Relaxed surfaces of BiIn2O3ClF2 (Pbcm)

Miller indices refer to the conventional cell with roughly a = 17.4 Å, b = 5.4 Å, c = 5.5 Å. A slab's termination, or an adsorbate's site, needn't be the most stable one. Unless it was free, the lattice is the bulk crystal's, which may come from another functional.

A (100) slab (4 Bi, 4 Cl, 8 F, 8 In and 12 O atoms), relaxed in r2SCAN+rVV10:
36
Lattice="5.4315 0 0 0 5.5011 0 0 0 29.7798" pbc="T T F"
Cl 0.005 1.375 7.203
Cl 2.711 4.126 7.203
Bi 2.756 1.375 8.593
Bi 5.391 4.126 8.593
O 1.358 0 9.768
O 1.358 2.751 9.768
O 4.074 0 9.934
O 4.074 2.751 9.934
In 0.083 1.375 10.801
In 2.633 4.126 10.801
F 1.962 1.375 12.057
F 0.754 4.126 12.057
F 4.668 1.375 12.698
F 3.479 4.126 12.698
In 2.826 1.375 13.954
In 5.321 4.126 13.954
O 1.358 0 14.726
O 1.358 2.751 14.726
O 4.074 0 15.054
O 4.074 2.751 15.054
In 0.11 1.375 15.826
In 2.606 4.126 15.826
F 1.952 1.375 17.082
F 0.764 4.126 17.082
F 4.677 1.375 17.723
F 3.47 4.126 17.723
In 2.799 1.375 18.979
In 5.349 4.126 18.979
O 1.358 0 19.846
O 1.358 2.751 19.846
O 4.074 0 20.012
O 4.074 2.751 20.012
Bi 0.04 1.375 21.187
Bi 2.675 4.126 21.187
Cl 2.721 1.375 22.576
Cl 5.427 4.126 22.576
